Relaxed structures: amorphous In52Al25Zr13W10 oxide

A learned potential made each cell by melting and quenching, and DFT then relaxed it at 0 K.

A cell of the glass, with its volume free (Al9In19O64W4Zr5), relaxed in r2SCAN+rVV10:
101
Lattice="10.8981 0 0 0 10.8981 0 0 0 10.8981" pbc="T T T"
W 4.455 1.583 0.019
Al 6.608 9.612 0.125
O 5.964 0.392 0.504
O 2.598 5.788 0.508
O 0.123 1.084 0.583
O 5.809 8.19 0.707
W 10.191 2.728 0.89
O 5.068 3.057 0.944
O 0.858 3.668 0.932
O 3.23 0.93 1.097
Zr 3.921 7.396 1.077
In 6.798 4.794 1.184
O 8.033 9.644 1.154
In 9.865 8.715 1.4
O 0.127 6.666 1.519
Al 2.024 10.454 1.521
O 8.631 1.853 1.618
O 8.073 6.352 1.57
O 3.372 9.226 1.821
O 9.412 4.12 2.047
O 5.299 6.164 2.057
O 0.67 9.496 2.14
In 7.246 0.428 2.269
In 1.807 4.992 2.311
Zr 6.881 7.76 2.571
Zr 9.671 6.005 2.945
O 6.838 3.933 3.046
O 2.753 6.877 2.981
O 6.168 9.597 2.954
O 2.783 3.241 3.112
In 4.845 3.276 3.155
O 8.903 8.01 3.162
O 2.369 0.263 3.254
O 5.507 1.32 3.445
In 4.313 10.331 3.48
O 10.794 1.988 3.67
In 8.843 2.791 3.701
O 0.345 4.69 3.775
In 1.414 8.565 3.834
O 8.289 0.676 4.071
Zr 1.714 1.876 4.285
O 6.111 7.169 4.518
O 0.124 7.046 4.637
O 8.639 5.78 4.75
In 3.999 6.826 4.685
O 4.781 4.446 4.926
O 0.059 9.766 4.858
O 3.218 8.873 5
Al 9.416 10.584 5.005
In 6.828 4.916 5.213
Al 0.719 5.499 5.266
In 6.572 1.137 5.374
O 7.607 2.958 5.355
O 5.289 10.349 5.392
O 8.258 9.367 5.52
O 2.376 5.697 5.597
In 9.387 7.609 5.838
O 2.388 3.088 5.944
O 2.274 0.479 5.962
In 6.468 8.507 6.17
Al 3.578 4.57 6.262
O 9.985 0.68 6.362
Al 3.726 10.108 6.428
O 10.666 4.99 6.672
O 4.507 6.244 6.71
In 0.696 10.195 6.879
O 4.332 0.862 7.236
O 7.373 0.752 7.287
O 6.636 4.483 7.385
O 7.877 7.456 7.357
O 10.517 8.501 7.423
O 4.949 9.035 7.486
Zr 2.709 1.946 7.612
Al 9.024 1.136 7.734
O 9.197 2.911 7.797
O 3.958 3.765 7.827
O 2.54 9.354 7.781
In 3.607 7.339 8.146
W 10.381 4.183 8.27
In 5.834 0.012 8.401
O 1.278 0.753 8.494
O 1.103 3.488 8.594
In 8.903 8.789 8.71
O 1.882 6.184 8.768
W 5.858 4.069 8.893
O 9.647 0.106 9.06
O 5.72 2.249 9.302
O 10.005 5.554 9.339
O 7.078 9.574 9.373
Al 2.872 9.735 9.514
O 4.767 5.365 9.639
In 2.759 4.528 9.725
O 4.175 10.895 9.727
Al 0.309 0.291 9.906
O 3.171 2.45 9.859
O 7.16 4.403 10.095
O 3.43 8.15 10.076
O 9.719 3.13 10.164
In 0.623 6.785 10.33
O 10.191 8.367 10.295
O 1.589 10.14 10.624

A cell of the glass, with its volume free (Al9In19O61W3Zr5), relaxed in r2SCAN+rVV10:
97
Lattice="10.8159 0 0 0 10.8159 0 0 0 10.8159" pbc="T T T"
O 5.816 4.779 0.023
O 8.252 3.907 0.129
O 7.528 9.683 0.154
O 2.932 3.7 0.37
O 3.839 6.784 0.544
In 1.619 1.94 0.832
O 8.398 1.157 1.029
O 4.831 9.766 0.979
Al 5.263 5.952 1.184
O 0.73 0.188 1.376
O 10.541 5.805 1.392
O 6.335 7.321 1.472
Al 10.288 7.513 1.498
O 5.557 2.567 1.675
O 0.132 3.217 1.734
In 3.264 8.439 1.78
In 4.534 0.747 1.941
In 7.662 2.96 1.883
O 1.034 8.356 1.938
O 8.881 8.196 2.325
In 8.241 10.372 2.32
In 3.434 3.891 2.439
O 2.894 1.949 2.697
O 4.879 5.242 2.731
Al 7.254 7.799 2.914
O 8.6 4.466 3.171
Zr 10.71 4.64 3.156
O 3.089 10.256 3.209
In 0.886 10.048 3.313
O 6.659 9.415 3.353
O 1.933 4.732 3.624
O 4.138 7.932 3.551
O 8.009 1.859 3.688
O 9.731 10.695 3.68
O 5.179 0.85 3.941
O 10.481 6.55 4.032
O 6.941 6.576 4.098
Al 2.89 1.034 4.383
O 1.099 1.02 4.489
Al 7.813 5.145 4.604
In 4.872 6.319 4.581
Zr 4.868 9.612 4.574
Zr 9.93 1.53 4.829
Zr 6.459 1.958 5.033
O 10.63 3.473 4.977
O 0.657 8.77 5.076
O 6.571 4.026 5.19
O 3.441 2.443 5.383
O 8.737 8.706 5.39
W 10.16 7.648 5.474
In 2.142 4.01 5.572
O 3.49 10.669 5.717
O 8.881 5.78 5.875
O 5.183 8.01 5.917
O 3.913 5.185 5.957
O 8.162 1.449 6.125
O 6.187 10.402 6.212
O 10.337 0.392 6.678
In 8.267 10.258 6.843
O 5.767 2.23 6.976
In 3.819 1.3 7.24
In 5.25 4.335 7.239
In 10.053 4.793 7.206
O 1.282 4.639 7.308
O 10.445 7.364 7.265
O 1.63 1.821 7.46
Zr 5.458 8.997 7.614
O 9.695 2.815 7.847
O 3.397 8.163 7.933
In 7.575 2.315 8.132
O 7.551 8.74 8.063
W 0.073 1.365 8.157
O 7.025 4.337 8.33
O 3.897 3.136 8.532
O 4.487 10.618 8.524
O 4.491 5.852 8.75
O 8.735 0.592 8.826
In 9.098 7.5 8.949
In 2.191 4.156 9.141
O 9.499 5.403 9.133
O 0.544 0.048 9.251
W 3.445 7.14 9.396
O 1.877 6.253 9.518
O 5.2 8.428 9.676
O 6.481 1.586 9.815
O 0.643 2.769 9.795
Al 7.352 5.065 9.926
O 7.438 6.833 10.019
Al 4.09 10.166 10.19
Al 7.773 0.484 10.343
In 4.884 2.831 10.444
O 2.734 8.959 10.397
O 10.165 8.133 10.613
O 3.509 1 10.79
In 10.251 4.284 10.786
Al 6.595 8.229 10.768
In 0.794 9.545 10.785

A cell of the glass, with its volume free (Al9In19O62W4Zr4), relaxed in r2SCAN+rVV10:
98
Lattice="10.9296 0 0 0 10.9296 0 0 0 10.9296" pbc="T T T"
O 1.29 1.373 0.13
Al 5.609 1.836 0.088
In 4.208 8.841 0.374
In 1.219 6.683 0.522
O 3.377 6.933 0.486
Al 7.677 10.218 0.479
O 2.452 3.784 0.565
O 4.042 1.487 0.79
O 7.853 5.39 0.929
O 6.851 0.989 0.961
O 10.519 2.964 1.073
In 0.281 10.438 1.084
O 9.219 0.018 1.24
In 8.651 2.008 1.251
O 0.909 8.425 1.599
In 7.926 7.381 1.727
O 4.397 4.677 1.979
O 7.032 9.251 1.986
In 3.518 2.766 2.292
O 0.597 5.672 2.269
O 4.089 9.456 2.313
O 1.498 10.746 2.737
O 8.636 3.358 3.029
In 0.118 3.731 2.979
O 6.311 6.113 3.103
O 3.426 6.982 3.174
O 5.321 2.233 3.282
O 1.822 2.556 3.346
In 2.249 8.869 3.255
O 9.042 6.857 3.388
In 5.762 9.642 3.5
O 10.392 1.552 3.581
W 4.529 5.715 3.589
Al 10.79 6.565 3.606
Al 1.088 1.031 3.876
In 7.976 5.05 4.04
Al 8.969 2.117 4.324
O 3.517 4.321 4.303
O 7.542 1.139 4.376
O 0.776 7.804 4.418
O 10.596 5.078 4.613
O 5.171 0.081 4.916
W 5.901 1.837 4.921
O 6.484 8.532 5.128
O 3.303 9.059 5.155
O 6.354 3.61 5.302
O 4.89 6.278 5.336
O 1.483 0.486 5.464
O 9.388 3.066 5.683
O 4.133 2.086 5.814
Al 3.069 3.489 5.809
O 7.72 5.757 5.929
O 1.34 3.228 6.114
In 3.396 0.052 6.22
Al 10.824 4.309 6.228
Zr 7.902 7.696 6.316
Zr 4.614 8.122 6.386
In 0.96 7.84 6.451
O 6.78 1.386 6.947
In 5.884 5.018 6.884
O 3.783 4.568 6.998
O 1.01 5.703 7.032
O 9.809 7.477 6.976
In 0.785 1.46 7.234
O 3.023 7.353 7.368
O 4.855 9.842 7.442
O 6.195 7.142 7.531
In 8.427 2.743 7.551
O 0.775 9.517 7.618
O 9.762 1.075 7.664
O 9.898 4.261 7.748
Al 2.643 5.671 7.777
O 7.791 9.172 7.836
O 2.597 0.855 7.977
O 6.913 4.032 8.382
Zr 6.342 10.921 8.358
In 9.538 10.162 8.584
In 10.362 6.039 8.662
O 0.989 2.872 8.96
Al 1.285 9.087 9.258
O 5.162 1.17 9.447
O 2.911 5.173 9.391
O 8.342 6.05 9.353
In 6.998 7.796 9.44
O 0.847 7.395 9.496
O 7.9 0.046 9.693
In 3.041 0.809 9.957
O 0.022 10.017 10.027
O 5.862 6.067 10.147
O 2.732 9.657 10.102
W 7.387 4.671 10.243
O 5.88 9.398 10.25
O 8.403 3.18 10.348
O 0.209 4.984 10.447
W 0.905 3.241 10.68
O 5.795 3.614 10.847
Zr 4.17 5.174 10.847
O 8.361 8.476 10.913

A cell of the glass, with its volume free (Al9In19O64W4Zr5), relaxed in r2SCAN+rVV10:
101
Lattice="10.9657 0 0 0 10.9657 0 0 0 10.9657" pbc="T T T"
O 2.442 7.652 0.036
O 5.739 1.738 0.101
In 10.388 2.525 0.462
O 1.538 3.003 0.464
O 3.659 4.453 0.569
In 9.065 8.325 0.645
In 4.611 10.906 0.602
O 9.869 4.395 0.761
O 1.442 5.561 1.088
O 9.758 10.462 1.157
Al 7.16 1.545 1.287
Al 1.474 7.281 1.46
O 8.349 6.325 1.59
O 10.748 7.579 1.609
In 5.409 4.537 1.682
O 7.051 3.274 1.811
O 6.173 0.172 1.924
W 2.289 3.962 1.982
O 3.797 9.528 2.039
O 5.736 6.566 2.069
O 7.608 8.819 2.206
O 10.748 1.775 2.405
In 10.145 5.611 2.485
O 3.119 2.459 2.618
Al 7.28 7.168 2.662
W 10.108 0.102 2.822
O 8.305 1.061 2.815
O 0.731 4.114 2.979
O 2.263 7.546 3.038
In 4.407 7.731 3.026
O 0.714 10.222 2.989
O 3.22 5.073 3.135
Zr 7.05 10.38 3.592
In 2.593 9.844 3.662
O 5.31 4.077 3.839
In 7.219 3.162 3.938
O 8.997 4.283 4.005
O 9.22 9.832 4.031
O 5.619 9.091 4.207
O 10.861 6.613 4.268
O 5.989 1.355 4.386
O 7.59 6.917 4.372
In 4.055 2.17 4.514
In 10.602 3.113 4.5
Al 1.57 7.031 4.646
O 2.71 0.536 4.815
O 10.485 0.968 4.809
Al 3.914 5.086 4.857
O 4.577 6.713 4.929
O 2.025 8.628 5.342
In 9.307 7.285 5.439
O 1.493 2.755 5.491
O 2.202 5.657 5.541
O 7.661 0.034 5.615
Al 1.212 1.049 5.569
In 6.146 7.703 5.793
O 3.975 3.735 6.014
O 7.404 2.845 6.125
Zr 9.558 10.415 6.113
Al 6.543 1.266 6.187
O 10.552 8.638 6.506
O 4.723 1.366 6.627
O 10.272 3.573 6.613
O 7.888 8.517 6.719
O 0.637 10.893 6.776
Al 1.372 9.246 6.861
In 1.289 4.377 6.974
O 5.402 9.599 6.99
Zr 8.498 4.308 7.089
O 6.598 5.694 7.093
O 9.452 6.087 7.11
Al 4.126 2.929 7.608
O 2.844 10.222 7.757
O 6.588 0.685 8.045
O 8.965 10.628 8.043
W 4.499 10.856 8.005
O 1.494 8.163 8.24
O 2.501 3.308 8.313
O 5.466 3.756 8.442
Zr 7.149 9.46 8.407
In 10.601 7.221 8.527
W 5.714 5.796 8.73
O 3.95 5.997 8.675
O 0.827 5.468 8.767
O 6.205 7.553 8.836
O 4.069 1.508 8.916
O 8.252 3.824 9.005
In 6.73 2.341 9.409
O 5.114 10.071 9.559
O 0.091 1.344 9.81
In 2.145 1.86 9.808
O 9.07 7.037 9.89
In 1.886 9.303 9.936
Zr 9.6 10.883 9.935
O 10.75 9.253 9.989
In 2.392 5.623 10.109
O 7.941 9.618 10.229
O 6.307 5.299 10.414
In 8.407 5.257 10.664
O 2.652 0.048 10.77
O 8.432 1.542 10.898

A cell of the glass, with its volume free (Al10In20O64W3Zr5), relaxed in r2SCAN+rVV10:
102
Lattice="11.0315 0 0 0 11.0315 0 0 0 11.0315" pbc="T T T"
In 4.49 7.422 0.038
In 1.76 10.861 0.066
O 10.779 6.487 0.264
O 6.043 8.831 0.282
O 8.033 10.372 0.445
O 0.532 9.208 0.521
Al 7.43 0.948 0.668
O 3.324 9.619 0.733
Al 5.01 10.295 0.654
In 0.586 2.596 0.972
In 8.121 3.984 1.029
O 2.731 6.933 0.973
O 5.661 0.934 1.081
O 2.432 1.49 1.088
Al 2.359 5.245 1.077
In 4.259 2.545 1.218
O 10.196 4.074 1.317
In 9.634 9.382 1.404
O 5.718 6.53 1.52
O 3.825 4.526 1.668
O 8.232 2.002 1.812
O 8.625 5.856 2.045
W 10.426 5.995 1.967
O 6.288 3.696 2.068
In 1.931 8.564 2.087
O 1.206 5.208 2.393
In 6.428 8.215 2.53
O 5.11 9.804 2.476
O 10.974 7.648 2.601
O 8.35 8.523 2.837
O 0.268 2.192 3.046
Zr 5.253 5.254 2.988
O 9.989 10.586 2.963
O 3.673 2.249 3.35
O 1.736 10.546 3.434
In 4.082 0.233 3.475
Al 0.236 0.535 3.54
In 7.15 2.428 3.663
O 10.492 5.579 4.114
O 5.609 7.044 4.121
O 2.504 7.926 4.081
O 5.923 0.961 4.315
O 3.646 4.989 4.358
In 1.68 6.015 4.37
In 10.452 3.514 4.525
In 9.305 9.182 4.537
Al 3.096 3.313 4.573
O 6.251 4.211 4.659
O 8.842 2.247 4.931
O 1.462 3.623 5.144
O 10.854 0.296 5.249
O 3.825 10.182 5.193
In 4.357 8.146 5.318
O 0.051 8.531 5.482
Zr 1.611 9.809 5.466
O 8.19 10.525 5.717
O 8.49 7.627 5.771
Al 9.309 0.843 5.94
In 6.118 0.036 6.098
O 3.82 3.018 6.181
In 10.157 6.51 6.187
Zr 5.265 4.734 6.297
O 1.284 6.236 6.47
O 1.861 0.481 6.638
O 10.199 4.375 6.596
O 4.181 6.416 6.576
O 5.605 9.159 6.894
O 2.645 8.732 6.957
Al 3.041 1.685 7.072
In 1.107 4.19 7.179
O 6.734 5.988 7.252
In 7.427 8.199 7.387
O 4.458 0.794 7.518
O 7.044 1.247 7.495
O 9.673 0.959 7.706
Zr 2.716 6.923 7.959
O 5.857 3.917 8.136
O 1.946 2.479 8.303
O 2.709 4.897 8.407
O 9.825 7.059 8.352
Zr 3.965 9.93 8.388
In 0.527 0.598 8.46
Al 8.193 0.55 8.628
O 7.819 9.837 8.776
O 10.8 9.532 8.927
In 5.675 1.815 9.019
W 6.535 5.497 9.095
O 3.996 8.031 9.138
O 2.287 10.688 9.114
O 7.028 7.32 9.347
O 1.309 7.268 9.401
Al 2.766 3.559 9.545
W 10.667 7.929 9.677
O 5.037 10.754 9.878
O 7.576 1.533 10.025
O 4.99 5.627 9.956
O 4.213 2.775 10.116
O 7.737 4.653 10.125
Al 7.53 8.997 10.328
O 0.156 1.155 10.503
O 9.081 8.183 10.741
O 1.802 4.083 10.909

A cell of the glass, with its volume free (Al9In19O64W4Zr5), relaxed in r2SCAN+rVV10:
101
Lattice="10.9144 0 0 0 10.9144 0 0 0 10.9144" pbc="T T T"
O 4.603 5.868 0.044
O 7.504 7.05 0.016
O 9.117 4.775 0.133
O 1.071 4.132 0.297
W 2.76 4.841 0.311
O 7.173 2.629 0.374
In 0.841 9.432 0.387
O 1.127 0.683 0.58
O 7.464 10.485 0.554
O 4.176 0.093 0.737
O 5.204 8.437 0.829
O 3.886 3.264 0.928
Al 5.955 6.776 0.891
O 6.46 4.93 1.36
O 10.427 7.975 1.398
In 8.955 6.541 1.459
O 9.632 1.876 1.719
O 2.141 8.525 1.698
In 8.899 9.607 1.857
Zr 3.411 1.476 1.975
In 8.204 3.472 1.984
In 6.038 10.723 2.014
O 2.903 5.341 2.095
Al 0.228 1.116 2.286
O 10.893 10.211 2.417
O 1.581 2.413 2.502
In 3.96 8.223 2.528
O 9.293 5.015 2.706
O 5.575 6.82 2.747
O 7.9 7.963 2.703
O 5.168 1.579 2.923
O 7.849 10.909 3.145
In 1.276 4.382 3.157
In 5.411 4.83 3.307
Zr 0.748 8.216 3.263
O 0.371 6.268 3.521
O 5.294 9.451 3.525
O 2.851 0.305 3.677
O 7.077 3.669 3.725
Al 6.951 7.385 4.13
O 2.641 8.083 4.213
O 0.117 1.071 4.302
Al 9.836 5.452 4.35
O 10.601 3.817 4.416
In 6.215 2.218 4.843
O 4.525 3.631 4.824
O 8.384 6.4 4.778
Al 1.709 0.754 4.935
O 2.51 5.141 4.884
O 10.5 8.578 4.891
Al 10.127 2.319 5.136
O 5.706 6.316 5.147
In 4.231 10.283 5.117
In 7.884 10.555 5.107
O 8.508 1.655 5.373
O 2.094 2.435 5.438
O 7.416 8.547 5.536
In 3.591 7.001 5.683
O 5.96 0.399 5.762
W 3.024 3.844 6.064
O 10.369 5.865 6.129
Zr 9.338 7.692 6.19
O 2.277 10.587 6.209
O 4.617 8.685 6.346
O 6.798 3.222 6.701
O 9.174 10.152 6.731
O 10.254 2.957 6.831
In 6.36 5.169 6.823
O 4.077 2.412 7.076
O 4.187 5.226 7.082
Al 10.891 4.586 7.204
O 1.739 4.321 7.314
In 8.394 2.226 7.428
O 7.699 6.696 7.519
O 2.402 7.322 7.451
In 6.287 8.42 7.464
In 1.605 9.282 7.721
O 10.417 8.367 8.053
O 4.378 10.664 8.452
O 0.296 10.909 8.509
W 4.001 1.484 8.606
W 9.395 9.906 8.567
O 7.8 9.07 8.746
O 8.452 0.746 8.78
O 10.205 4.966 8.77
Zr 3.565 6.309 8.816
O 4.931 7.759 8.949
O 6.502 4.733 9.036
O 2.367 1.688 9.295
In 8.243 5.872 9.389
O 5.313 2.052 9.614
O 3.556 4.245 9.576
O 2.211 9.237 9.719
Al 0.747 1.148 9.809
O 10.355 2.325 9.891
Al 10.474 4.029 10.258
O 2.157 6.322 10.302
In 4.202 9.382 10.252
O 9.821 10.009 10.436
Zr 5.657 3.887 10.66
In 8.607 1.197 10.856
